Relaxed structures: amorphous Zr77Hf14Ta9 oxide

A learned potential made each cell by melting and quenching, and DFT then relaxed it at 0 K.

A cell of the glass, with its volume free (Hf5O65Ta2Zr25), relaxed in r2SCAN+rVV10:
97
Lattice="10.6465 0 0 0 10.6465 0 0 0 10.6465" pbc="T T T"
O 7.981 3.918 0.016
O 5.428 3.661 0.064
Zr 4.182 1.998 0.446
Hf 1.953 4.764 0.421
O 8.942 6.831 0.423
O 3.701 8.269 0.412
O 2.796 0.279 0.541
O 0.955 6.669 0.552
O 6.305 6.335 0.784
O 10.385 4.354 1.004
O 3.568 5.815 1.129
O 8.663 9.202 1.125
O 1.077 9.117 1.257
Zr 7.197 0.07 1.426
Zr 9.933 2.431 1.431
Hf 6.649 4.498 1.474
O 5.475 1.167 1.899
Zr 2.438 7.458 1.878
O 1.103 1.816 1.952
Zr 7.725 7.475 2.033
O 3.523 2.798 2.183
O 6.285 8.983 2.332
Ta 1.963 10.617 2.297
O 8.456 1.377 2.399
O 1.642 4.867 2.44
O 8.232 5.15 2.56
O 3.196 9.257 2.922
Zr 10.342 5.465 3.13
O 6.07 3.696 3.213
O 9.359 7.418 3.192
O 0.279 10.429 3.244
O 10.205 3.355 3.379
Hf 1.818 3.102 3.531
O 3.641 6.797 3.456
O 6.432 6.684 3.603
O 1.097 7.298 3.676
Zr 4.844 2.115 3.802
O 2.83 1.013 3.878
Zr 5.098 8.144 3.89
Zr 10.429 8.853 4.292
O 8.516 9.762 4.448
O 6.577 1.102 4.464
Zr 8.476 1.251 4.499
O 3.479 3.598 4.624
Zr 7.216 4.826 4.655
O 1.105 4.802 4.764
O 9.24 5.449 5.041
Zr 2.44 6.442 5.106
O 0.851 2.103 5.174
O 8.392 3.09 5.332
O 6.196 8.923 5.571
O 4.241 7.411 5.747
O 1.133 9.907 5.668
O 4.38 1.604 5.948
Zr 10.32 3.646 5.878
O 5.836 4.035 5.909
Zr 2.331 0.896 6.101
O 7.098 6.21 6.134
O 9.602 8.358 6.254
Ta 7.849 9.437 6.378
O 9.014 0.41 6.53
O 1.431 7.526 6.544
Zr 4.014 3.757 6.621
O 2.858 5.393 6.836
Zr 8.952 6.427 6.984
O 0.009 5.259 7.081
O 2.27 2.699 7.225
Zr 5.661 7.318 7.17
Zr 0.516 9.275 7.532
O 3.619 10.417 7.561
O 10.013 2.63 7.718
O 7.598 8.006 7.695
O 6.941 10.444 7.736
Zr 5.321 0.991 7.758
O 1.193 0.499 8.019
O 7.225 2.257 8.1
Zr 1.481 6.259 8.188
O 4.79 2.901 8.331
O 8.237 5.103 8.408
O 5.524 5.689 8.465
Zr 8.782 1.041 8.642
Zr 1.074 2.408 8.834
O 10.171 7.028 8.808
O 4.741 8.204 8.792
Zr 6.579 3.919 8.928
O 1.69 8.516 9.032
O 9.726 9.721 9.017
O 0.696 4.546 9.348
O 2.956 5.725 9.433
Hf 3.412 9.634 9.531
O 4.837 0.507 9.717
Hf 9.504 5.262 10.001
O 10.209 1.747 10.163
Zr 4.616 6.606 10.212
O 7.644 0.768 10.35
O 2.484 2.925 10.294
Zr 10.245 8.41 10.599

A cell of the glass, with its volume free (Hf4O68Ta4Zr25), relaxed in r2SCAN+rVV10:
101
Lattice="10.8824 0 0 0 10.8824 0 0 0 10.8824" pbc="T T T"
Hf 2.605 2.533 0.199
O 4.626 2.672 0.201
O 6.892 4.968 0.456
O 9.896 5.755 0.584
O 5.386 0.029 0.72
O 9.973 2.387 0.674
O 7.541 2.122 0.81
O 10.254 9.957 0.796
O 1.256 1.254 0.948
Zr 8.649 4.051 0.923
O 2.094 9.632 1.448
Zr 8.746 0.444 1.467
O 5.869 8.533 1.5
O 4.528 5.186 1.559
Zr 6.108 6.518 1.697
Zr 9.417 7.543 1.687
O 2.202 3.4 2.107
O 8.017 6.317 2.4
Hf 0.409 2.389 2.522
O 0.349 7.73 2.535
O 8.601 9.289 2.53
O 9.759 3.961 2.635
Hf 5.559 10.219 2.687
O 10.194 0.689 2.773
Zr 0.813 9.988 2.847
O 7.398 0.498 3.162
O 5.064 1.308 3.343
Zr 3.323 5.16 3.258
O 1.672 0.922 3.506
O 5.301 6.476 3.507
O 7.057 3.438 3.712
O 3.899 9.962 3.746
O 1.403 5.019 4.191
O 2.911 7.008 4.151
O 6.424 9.164 4.165
Zr 8.901 4.123 4.446
Zr 0.838 7.069 4.401
Ta 6.57 1.792 4.511
O 9.517 7.806 4.473
O 1.5 9.029 4.539
Ta 8.321 9.421 4.463
Zr 3.334 1.025 4.581
O 10.498 2.64 4.592
O 4.303 4.433 4.796
O 7.867 5.75 5.203
O 9.726 10.544 5.156
Zr 5.878 5.753 5.252
Zr 3.527 8.695 5.334
O 2.551 2.669 5.483
O 7.342 0.326 5.717
O 5.126 1.918 5.723
Zr 0.833 3.663 5.832
O 10.194 5.129 5.755
O 8.128 2.742 5.912
O 2.911 10.742 6.121
O 7.833 8.477 6.177
Hf 9.18 6.948 6.391
O 4.987 7.083 6.351
O 0.357 7.401 6.425
Zr 9.312 1.071 6.564
Zr 4.07 3.492 6.805
O 6.003 4.283 6.753
O 4.816 9.51 6.893
O 2.726 7.921 7.074
O 2.161 4.495 7.214
O 10.781 2.389 7.283
Zr 6.744 9.879 7.303
Zr 7.626 3.777 7.89
O 8.268 5.75 7.886
O 8.719 10.417 7.855
O 3.787 2.023 8.017
Zr 3.573 10.867 8.128
O 9.724 7.938 8.221
Ta 1.081 7.984 8.196
Zr 4.46 7.437 8.34
O 8.475 1.987 8.406
O 1.672 9.816 8.404
O 4.134 5.179 8.491
O 6.534 8.38 8.656
O 5.788 0.17 8.823
O 0.351 5.902 8.773
Ta 2.091 5.064 9.031
O 6.242 3.372 9.259
O 2.475 6.983 9.251
Zr 10.286 2.353 9.43
O 10.589 0.397 9.544
O 4.072 9.162 9.47
O 1.214 3.307 9.622
Zr 9.389 6.266 9.571
Zr 9.367 9.551 9.631
O 9.037 4.12 9.684
O 2.853 0.734 9.984
O 0.369 8.481 9.997
O 5.289 6.847 10.33
Zr 6.15 1.53 10.375
Zr 5.028 4.704 10.411
Zr 5.857 9.19 10.439
Zr 1.374 10.332 10.615
O 7.751 10.454 10.621
O 2.943 4.598 10.656
O 8.543 7.843 10.681

A cell of the glass, with its volume free (Hf5O65Ta2Zr25), relaxed in r2SCAN+rVV10:
97
Lattice="10.5726 0 0 0 10.5726 0 0 0 10.5726" pbc="T T T"
O 7.256 2.328 0.036
O 6.783 5.145 0.064
O 2.764 9.54 0.245
Zr 1.051 8.344 0.266
O 3.019 7.042 0.354
Hf 10.509 4.953 0.459
Zr 4.522 8.594 0.468
O 8.006 10.319 0.461
O 6.51 7.605 0.564
Hf 3.229 3.45 0.673
Zr 6.278 0.924 1.038
O 10.437 2.987 1.206
Zr 9.671 1.099 1.355
O 0.585 10.234 1.353
Hf 8.179 8.47 1.476
Zr 2.417 0.464 1.671
O 1.639 4.838 1.727
O 9.431 6.14 1.664
O 4.286 4.871 1.857
Zr 6.1 5.769 1.926
O 4.401 10.512 1.971
O 1.366 7.794 2.325
O 2.763 2.396 2.401
O 4.614 7.603 2.378
Zr 2.882 6.35 2.478
O 8.02 1.357 2.601
O 5.576 2.06 2.826
O 9.345 9.454 2.76
O 6.702 9.552 2.816
O 7.327 4.345 2.898
O 7.418 7.08 2.939
Zr 1.091 3.42 3.241
O 0.199 1.544 3.327
O 2.372 10.264 3.645
Zr 9.001 5.824 3.693
Ta 7.072 2.68 3.778
O 9.934 4.125 3.939
Zr 0.653 9.048 3.858
Hf 4.448 0.394 4.055
O 2.039 5.565 4.121
O 5.434 5.972 4.074
Zr 5.907 7.961 4.21
Hf 8.128 10.357 4.198
O 9.858 7.429 4.507
O 6.404 0.776 4.86
O 9.965 10.208 5.024
O 8.498 1.893 5.113
O 1.548 2.947 5.197
O 4.665 9.308 5.173
O 3.899 1.707 5.335
O 7.577 8.744 5.271
O 6.286 3.324 5.393
Zr 0.005 1.538 5.507
O 1.601 8.215 5.545
O 7.948 5.637 5.588
Zr 5.808 5.256 6.006
O 3.823 4.947 6.054
Zr 1.763 6.072 6.069
O 5.773 7.288 6.266
Zr 3.158 3.078 6.511
O 10.398 5.85 6.48
Zr 8.758 7.469 6.488
O 1.22 0.252 6.568
Zr 6.894 1.631 6.807
O 10.367 2.679 7.238
O 10.083 8.684 7.326
Ta 1.544 9.174 7.333
Zr 5.228 8.904 7.365
O 8.391 0.505 7.533
Zr 9.237 4.424 7.46
O 5.661 0.24 7.609
O 1.927 4.656 7.578
O 2.389 7.281 7.713
O 7.553 3.288 7.839
O 4.982 2.568 7.878
O 3.346 9.776 7.913
O 2.437 1.964 8.046
O 5.973 5.317 8.074
O 8.514 6.223 8.209
O 7.397 8.537 8.164
Zr 4.049 0.978 8.923
Zr 9.153 9.859 8.929
Zr 0.722 2.447 9.124
O 4.917 7.741 9.056
O 0.823 9.503 9.109
Zr 2.639 5.808 9.154
Zr 6.802 6.764 9.192
O 9.848 4.069 9.333
Zr 6.102 3.597 9.442
O 10.007 1.04 9.832
O 4.159 4.605 9.776
O 1.703 4.056 10.035
O 0.785 6.465 9.967
O 5.318 10.291 10.159
O 2.324 1.623 10.481
O 9.489 8.355 10.51
O 4.782 2.236 10.562

A cell of the glass, with its volume free (Hf4O68Ta4Zr25), relaxed in r2SCAN+rVV10:
101
Lattice="10.6424 0 0 0 10.6424 0 0 0 10.6424" pbc="T T T"
Hf 6.857 0.803 0.011
O 6.95 2.771 0.045
Zr 2.778 4.47 0.193
Zr 7.109 8.11 0.286
Zr 7.88 4.583 0.524
O 3.109 10.544 0.509
O 1.928 2.582 0.649
O 0.453 10.155 0.578
Hf 0.042 1.573 0.68
O 9.216 8.257 0.824
O 9.322 3.044 1.126
O 4.259 3.13 1.105
O 1.322 5.547 1.155
O 2.738 7.957 1.203
O 7.233 6.452 1.384
O 7.369 9.931 1.431
O 4.039 5.514 1.532
O 5.278 8.57 1.542
O 5.42 0.905 1.627
Ta 3.398 1.493 1.655
Zr 10.392 6.536 1.733
Hf 1.882 9.578 2.036
O 6.921 4.057 2.415
O 9.127 5.083 2.362
O 1.516 0.989 2.482
O 0.248 8.473 2.601
O 9.648 1.177 2.665
Zr 9.113 9.614 2.651
Zr 3.82 7.085 2.838
Ta 5.746 10.018 2.823
Zr 4.874 4.072 2.872
O 3.653 10.336 2.898
Ta 8.848 3.105 3.088
O 3.652 2.388 3.409
O 8.654 7.76 3.413
Zr 7.595 6.068 3.511
O 5.493 6.004 3.621
O 7.493 2.045 3.804
O 0.226 6.254 3.796
O 2.354 8.334 3.759
O 7.428 10.075 3.886
O 0.002 3.231 3.992
O 3.002 5.516 4.026
O 5.111 8.531 3.952
O 10.378 10.103 4.411
Zr 0.567 1.277 4.454
O 5.192 0.515 4.573
O 8.396 4.408 4.609
Zr 1.254 4.925 4.89
Zr 0.285 8.065 4.864
O 4.966 3.836 4.983
Zr 3.617 9.478 4.986
O 2.373 0.648 5.168
Zr 7.099 0.865 5.408
Hf 3.948 2.117 5.538
O 7.132 6.46 5.533
O 2.273 3.367 5.742
Zr 5.089 5.841 5.767
O 3.841 7.599 5.89
O 9.427 8.208 6.122
O 1.134 6.46 6.245
O 1.679 8.991 6.228
O 8.469 2.063 6.314
O 0.404 1.522 6.64
Zr 8.246 4.367 6.649
O 6.913 9.838 6.724
O 5.642 1.814 6.776
O 3.972 10.265 6.804
O 10.488 4.279 6.924
Zr 7.729 7.894 7.024
O 6.187 4.547 7.223
O 3.685 5.559 7.255
Zr 1.851 0.016 7.385
O 5.775 7.133 7.535
Zr 2.532 7.349 7.462
O 2.931 1.771 7.611
Zr 1.44 3.14 7.701
O 8.672 6.077 7.664
Zr 5.465 0.048 8.04
Zr 9.296 1.49 8.184
O 10.559 10.323 8.231
O 8.396 3.414 8.51
O 7.299 1.03 8.596
Zr 10.382 5.708 8.682
O 2.778 9.205 8.711
Zr 6.15 3.066 8.781
Ta 5.051 5.889 8.819
O 0.502 7.541 8.894
O 1.499 4.651 9.08
O 8.182 8.444 9.072
O 0.271 2.205 9.258
O 4.299 4.12 9.325
O 3.293 6.753 9.39
O 5.096 1.442 9.486
O 6.624 5.077 9.66
Zr 10.057 9.099 9.704
O 5.813 9.691 9.838
O 5.471 7.238 10.125
O 9.008 0.626 10.315
Zr 3.906 8.633 10.342
O 9.517 5.678 10.463

A cell of the glass, with its volume free (Hf5O65Ta2Zr25), relaxed in r2SCAN+rVV10:
97
Lattice="10.6113 0 0 0 10.6113 0 0 0 10.6113" pbc="T T T"
O 6.517 4.844 0.013
Zr 0.103 10.363 0.028
O 8.957 4.41 0.117
Zr 3.274 0.844 0.182
O 1.313 1.476 0.312
O 9.571 6.92 0.331
O 2.008 9.516 0.256
Zr 10.354 2.95 0.452
O 3.951 5.154 0.665
O 1.387 4.231 0.783
Zr 6.142 8.882 1.039
O 9.376 1.147 1.107
O 7.173 2.561 1.074
O 1.823 6.972 1.057
Hf 7.897 5.974 1.246
O 4.303 9.993 1.184
Zr 5.332 3.613 1.315
O 4.621 1.71 1.504
O 10.011 9.188 1.533
O 7.227 10.481 1.673
Zr 3.153 8.499 1.993
O 7.673 7.875 2.108
Zr 10.57 7.339 2.153
Hf 2.539 5.107 2.288
O 9.992 3.178 2.519
O 6.43 5.119 2.537
O 9.26 5.719 2.713
Zr 8.165 2.245 2.799
O 5.191 8.296 2.751
O 2.651 0.777 2.908
O 3.902 3.691 2.857
O 1.388 8.604 3.106
Zr 8.656 9.657 3.069
O 3.376 6.691 3.186
O 6.078 2.662 3.414
Ta 4.25 1.644 3.466
O 0.968 6.078 3.529
O 10.336 0.114 3.608
O 1.638 3.856 3.905
O 9.556 8.022 3.976
O 8.005 0.813 4.141
Hf 10.236 4.529 4.053
O 5.307 0.295 4.267
O 3.245 9.237 4.299
O 8.271 3.734 4.376
Hf 6.367 4.472 4.412
Zr 1.424 10.493 4.394
Zr 5.203 8.835 4.674
Zr 2.211 7.393 4.8
O 7.337 9.064 4.811
O 3.283 2.031 5.152
O 4.546 4.405 5.439
O 6.739 6.212 5.396
Zr 8.417 7.36 5.478
Ta 2.493 3.712 5.633
O 9.84 5.843 5.696
O 4.151 7.453 5.738
O 1.028 8.764 5.823
Zr 7.087 0.497 5.902
O 2.37 5.66 6.056
O 0.73 0.734 6.178
O 0.591 3.535 6.201
O 6.06 2.059 6.518
O 5.659 9.796 6.675
Zr 4.45 5.864 6.911
O 8.856 0.464 6.955
O 8.974 8.302 7.187
Hf 10.548 9.681 7.253
O 8.881 3.577 7.395
Zr 10.265 1.999 7.527
O 3.046 3.502 7.56
Zr 10.303 5.115 7.559
Zr 4.821 2.431 8.086
O 5.508 7.292 8.076
O 5.661 4.538 8.191
O 2.938 8.694 8.205
O 8.625 5.879 8.446
Zr 4.838 9.272 8.407
O 0.401 0.468 8.662
O 4.005 0.629 8.832
O 3.399 5.936 8.783
O 0.978 5.991 8.84
O 0.576 3.438 8.892
Zr 7.754 3.861 9.112
O 0.228 8.549 9.055
O 6.459 2.194 9.249
Zr 8.812 7.792 9.322
O 9.022 2.131 9.451
Zr 2.351 4.281 9.55
Zr 2.045 7.645 9.589
Zr 5.216 6.184 9.823
O 8.782 9.835 9.805
O 6.186 9.969 9.806
O 3.811 2.9 10.035
Zr 7.592 0.846 10.41
O 6.983 7.323 10.366
O 4.277 7.834 10.582

A cell of the glass, with its volume free (Hf4O68Ta4Zr25), relaxed in r2SCAN+rVV10:
101
Lattice="10.7924 0 0 0 10.7924 0 0 0 10.7924" pbc="T T T"
O 8.447 10.254 0.148
O 7.094 5.121 0.188
O 4.239 5.249 0.281
O 5.133 9.882 0.346
Zr 1.769 9.604 0.503
O 2.841 0.818 0.574
Zr 4.902 1.066 0.67
O 6.466 7.788 0.834
Hf 10.734 6.533 1.021
O 0.393 0.152 1.076
O 9.466 4.916 1.192
Zr 9.276 0.83 1.293
O 8.972 7.65 1.341
O 5.434 3.257 1.451
Zr 1.469 2.032 1.633
O 2.508 3.632 1.729
Ta 4.723 8.076 1.678
O 10.329 2.58 1.973
Zr 7.458 6.192 1.964
O 3.118 9.425 2.041
O 3.168 6.827 2.115
Hf 4.071 4.729 2.261
O 0.616 7.935 2.497
O 4.898 0.994 2.634
O 5.534 6.326 2.576
O 7.907 1.271 2.744
O 0.513 5.464 2.83
O 7.66 4.177 2.89
Hf 9.502 8.558 3.237
O 9.764 10.522 3.168
Zr 6.388 2.539 3.251
Zr 9.718 4.166 3.281
O 7.577 8.714 3.434
O 5.079 8.941 3.415
O 2.137 1.186 3.482
O 8.856 6.348 3.617
Ta 1.873 6.779 3.595
Zr 3.665 10.477 3.74
O 4.791 3.581 3.943
O 2.974 5.224 3.942
O 10.53 2.502 4.502
O 2.622 8.323 4.542
Zr 9.091 1.054 4.648
O 5.555 0.39 4.875
O 7.599 2.489 4.975
Zr 6.532 9.281 5.008
O 9.729 8.315 5.266
O 1.22 6.404 5.406
Zr 1.569 1.615 5.459
O 9.462 4.61 5.498
Zr 3.85 4.255 5.58
O 3.005 0.012 5.687
Zr 8.679 6.567 5.709
O 0.008 0.313 5.769
O 1.782 3.693 5.819
O 6.796 7.435 5.824
O 8.178 10.372 5.844
O 4.027 6.253 6.114
O 3.738 2.265 6.394
O 5.729 4.346 6.354
Zr 2.532 7.683 6.504
Ta 4.825 0.685 6.657
Zr 0.415 4.874 6.715
Zr 7.55 3.55 6.763
O 5.184 9.487 6.759
Zr 9.936 9.667 6.929
O 10.083 6.48 7.173
O 6.377 1.614 7.337
O 7.693 5.558 7.278
Zr 5.736 6.329 7.342
O 8.964 2.188 7.406
O 0.92 8.668 7.383
O 1.299 1.709 7.673
O 1.77 6.099 7.925
O 3.795 7.671 8.181
O 4.36 0.307 8.528
O 10.372 4.04 8.484
O 9.222 8.534 8.483
O 9.791 0.27 8.577
Ta 10.504 2.06 8.732
O 4.661 5.098 8.66
Zr 0.171 7.292 8.833
O 7.267 3.584 8.896
O 6.338 7.58 8.938
Zr 7.647 1.066 8.952
O 6.882 10.003 8.986
Zr 4.93 9.153 9.105
Zr 2.635 1.259 9.252
O 2.211 10.099 9.437
Hf 3.214 6.224 9.66
O 4.083 2.502 9.941
O 9.411 6.411 9.922
Zr 8.782 4.481 10.06
Zr 7.959 8.468 10.112
O 1.009 2.215 10.188
O 9.152 2.243 10.238
Zr 5.562 3.874 10.156
O 1.323 6.014 10.415
O 6.545 1.711 10.49
O 0.358 8.317 10.63
O 3.7 7.951 10.658
